Relaxed structures from a DFT study of S on Ru's site at the coherent twin boundary on (10-11) in Ru (P63/mmc)

They can include metastable forms and reference structures, such as a clean host or a free molecule. Learned potentials proposed many of the starting structures, and made any amorphous part.

A guest at one site (Ru251S), relaxed in r2SCAN:
252
Lattice="0 -9.7272 0 9.465 4.8636 0 0 0 37.0777" pbc="T T T"
Ru 0.001 -4.653 0.802
Ru 8.067 -4.651 0.807
Ru 2.707 -4.645 0.804
Ru 5.398 -4.645 0.805
Ru 4.085 0.22 0.796
Ru 6.738 0.218 0.805
S 0.944 0.086 1.046
Ru 0.013 -7.268 1.137
Ru 2.717 -7.246 1.146
Ru 1.358 -2.412 1.137
Ru 4.058 -2.392 1.137
Ru 6.754 -2.401 1.147
Ru 8.109 2.444 1.14
Ru 5.411 2.469 1.144
Ru 1.352 -5.79 2.841
Ru 4.052 -5.773 2.855
Ru 6.753 -5.775 2.861
Ru 2.751 -0.923 2.881
Ru 5.41 -0.907 2.855
Ru 8.117 -0.91 2.851
Ru 9.428 3.93 2.902
Ru 1.358 -8.394 3.196
Ru 2.7 -3.535 3.201
Ru 5.403 -3.534 3.2
Ru 8.106 -3.518 3.209
Ru 4.055 1.334 3.19
Ru 6.757 1.332 3.205
Ru 9.459 1.323 3.204
Ru 2.703 -6.911 4.922
Ru 5.403 -6.911 4.922
Ru 1.346 -2.056 4.918
Ru 4.038 -2.038 4.907
Ru 6.758 -2.047 4.922
Ru 9.462 -2.044 4.924
Ru 8.101 2.81 4.937
Ru 1.353 -4.667 5.24
Ru 4.053 -4.669 5.237
Ru 6.755 -4.665 5.245
Ru 2.702 0.204 5.25
Ru 5.405 0.2 5.245
Ru 8.111 0.19 5.237
Ru 9.455 -4.661 5.255
Ru 1.35 -8.036 6.939
Ru 2.703 -3.173 6.947
Ru 5.403 -3.174 6.94
Ru 8.108 -3.173 6.945
Ru 4.053 1.689 6.944
Ru 6.761 1.686 6.944
Ru 9.462 1.69 6.943
Ru 5.405 -5.751 7.331
Ru 2.703 -5.749 7.335
Ru 1.351 -0.886 7.335
Ru 4.055 -0.892 7.331
Ru 6.756 -0.891 7.331
Ru 9.462 -0.887 7.335
Ru 8.112 3.977 7.336
Ru -0.001 -9.186 9.219
Ru 1.35 -6.945 9.218
Ru 4.055 -6.946 9.219
Ru 1.351 -4.321 9.219
Ru 4.054 -4.322 9.214
Ru 6.76 -4.323 9.216
Ru 2.702 -2.081 9.22
Ru 5.407 -2.083 9.218
Ru 8.112 -2.081 9.219
Ru 2.703 0.543 9.219
Ru 5.406 0.54 9.224
Ru 8.11 0.542 9.218
Ru 6.756 2.781 9.22
Ru 9.463 2.781 9.22
Ru 0 -5.752 11.107
Ru 2.704 -5.752 11.106
Ru 5.408 -5.752 11.107
Ru 1.351 -0.888 11.105
Ru 4.056 -0.886 11.104
Ru 6.76 -0.888 11.105
Ru 8.112 3.978 11.103
Ru 1.352 -8.036 11.495
Ru 0 -3.173 11.496
Ru 2.704 -3.173 11.496
Ru 5.408 -3.174 11.496
Ru 8.112 -3.172 11.496
Ru 4.056 1.691 11.496
Ru 6.761 1.69 11.496
Ru 0 -9.526 13.194
Ru 1.352 -4.662 13.195
Ru 4.056 -4.662 13.194
Ru 6.76 -4.663 13.195
Ru 2.704 0.201 13.195
Ru 5.409 0.2 13.195
Ru 8.113 0.201 13.194
Ru 0 -6.909 13.515
Ru 2.704 -6.909 13.515
Ru 5.408 -6.909 13.515
Ru 1.352 -2.045 13.515
Ru 4.056 -2.046 13.515
Ru 6.76 -2.046 13.515
Ru 8.112 2.818 13.515
Ru 1.352 -8.395 15.235
Ru 0 -3.531 15.236
Ru 2.704 -3.53 15.236
Ru 5.408 -3.531 15.236
Ru 8.113 -3.53 15.235
Ru 4.056 1.333 15.235
Ru 6.76 1.333 15.236
Ru 1.352 -5.773 15.582
Ru 4.056 -5.773 15.582
Ru 6.76 -5.773 15.582
Ru 0 -0.909 15.582
Ru 2.704 -0.909 15.582
Ru 5.408 -0.909 15.582
Ru 8.113 -0.909 15.582
Ru 0 -7.267 17.289
Ru 2.704 -7.267 17.289
Ru 1.352 -2.404 17.289
Ru 4.056 -2.403 17.289
Ru 6.76 -2.404 17.289
Ru 5.408 2.46 17.289
Ru 8.112 2.46 17.289
Ru 0 -4.648 17.63
Ru 2.704 -4.648 17.63
Ru 5.408 -4.648 17.63
Ru 8.113 -4.648 17.63
Ru 1.352 0.215 17.63
Ru 4.056 0.215 17.63
Ru 6.761 0.215 17.63
Ru 1.352 -6.138 19.343
Ru 4.056 -6.138 19.343
Ru 6.76 -6.138 19.343
Ru 0 -1.274 19.343
Ru 2.704 -1.275 19.343
Ru 5.408 -1.274 19.343
Ru 8.113 -1.275 19.343
Ru 0 -8.383 19.684
Ru 1.352 -3.519 19.684
Ru 4.056 -3.519 19.684
Ru 6.76 -3.519 19.684
Ru 2.704 1.344 19.684
Ru 5.408 1.345 19.684
Ru 8.113 1.344 19.684
Ru -0.001 -5.014 21.391
Ru 2.704 -5.013 21.391
Ru 5.408 -5.014 21.391
Ru 8.112 -5.013 21.391
Ru 1.352 -0.15 21.391
Ru 4.056 -0.15 21.391
Ru 6.76 -0.15 21.391
Ru 1.352 -7.255 21.737
Ru 4.056 -7.256 21.737
Ru 0 -2.392 21.737
Ru 2.704 -2.392 21.737
Ru 5.408 -2.392 21.737
Ru 8.113 -2.392 21.737
Ru 6.76 2.472 21.737
Ru 0 -8.741 23.458
Ru 1.352 -3.877 23.458
Ru 4.056 -3.877 23.458
Ru 6.76 -3.877 23.458
Ru 2.704 0.986 23.458
Ru 5.408 0.986 23.458
Ru 8.113 0.986 23.458
Ru 0 -6.123 23.778
Ru 2.704 -6.123 23.778
Ru 5.408 -6.123 23.778
Ru 1.352 -1.26 23.778
Ru 4.056 -1.26 23.778
Ru 6.761 -1.26 23.778
Ru 8.113 3.603 23.778
Ru 1.352 -7.613 25.477
Ru 4.056 -7.614 25.477
Ru 2.704 -2.75 25.477
Ru 8.112 -2.75 25.477
Ru -0.001 -2.75 25.477
Ru 5.408 -2.75 25.477
Ru 6.76 2.114 25.477
Ru 1.352 -5.034 25.867
Ru 4.057 -5.036 25.868
Ru 6.76 -5.035 25.867
Ru 0 -0.171 25.867
Ru 2.704 -0.172 25.867
Ru 5.409 -0.172 25.867
Ru 8.113 -0.172 25.868
Ru 1.353 -8.704 27.754
Ru 0 -6.463 27.756
Ru 2.707 -6.464 27.755
Ru 5.409 -6.464 27.754
Ru 0.002 -3.84 27.754
Ru 2.705 -3.84 27.754
Ru 5.41 -3.84 27.753
Ru 8.114 -3.841 27.754
Ru 1.353 -1.599 27.754
Ru 4.057 -1.601 27.752
Ru 6.762 -1.6 27.754
Ru 4.058 1.022 27.754
Ru 6.763 1.024 27.753
Ru 8.114 3.263 27.751
Ru 1.354 -5.035 29.642
Ru 4.058 -5.034 29.642
Ru 6.763 -5.033 29.639
Ru 0.002 -0.171 29.637
Ru 2.706 -0.171 29.638
Ru 5.411 -0.17 29.639
Ru 8.115 -0.171 29.642
Ru 1.355 -7.611 30.032
Ru 4.058 -7.612 30.029
Ru 5.412 -2.751 30.031
Ru 0.003 -2.747 30.031
Ru 2.706 -2.748 30.03
Ru 8.116 -2.749 30.03
Ru 6.763 2.114 30.031
Ru 0 -6.126 31.727
Ru 2.712 -6.123 31.725
Ru 5.411 -6.122 31.728
Ru 1.357 -1.253 31.733
Ru 4.061 -1.26 31.728
Ru 6.766 -1.259 31.727
Ru 8.114 3.602 31.731
Ru 0.003 -8.746 32.047
Ru 4.06 -3.876 32.049
Ru 2.709 0.984 32.045
Ru 8.118 0.986 32.048
Ru 1.355 -3.869 32.054
Ru 6.766 -3.876 32.05
Ru 5.411 0.989 32.051
Ru 4.05 -7.265 33.787
Ru 1.358 -7.241 33.77
Ru 0.001 -2.389 33.772
Ru 2.71 -2.392 33.768
Ru 5.412 -2.39 33.767
Ru 8.126 -2.402 33.788
Ru 6.768 2.473 33.769
Ru 0.007 -5.006 34.118
Ru 2.708 -5.009 34.116
Ru 5.412 -5.015 34.114
Ru 8.114 -5.014 34.112
Ru 4.067 -0.152 34.111
Ru 6.768 -0.151 34.113
Ru 1.364 -0.149 34.122
Ru 1.358 -3.504 35.832
Ru 4.061 -3.518 35.824
Ru 6.768 -3.519 35.827
Ru 9.462 -3.489 35.77
Ru 5.411 1.347 35.822
Ru 8.12 1.347 35.823
Ru 2.728 1.354 35.801
Ru 2.72 -1.289 36.146
Ru 1.363 -6.139 36.167
Ru 4.064 -6.123 36.168
Ru 6.757 -6.139 36.166
Ru 0.018 -1.269 36.164
Ru 5.42 -1.275 36.16
Ru 8.114 -1.258 36.173
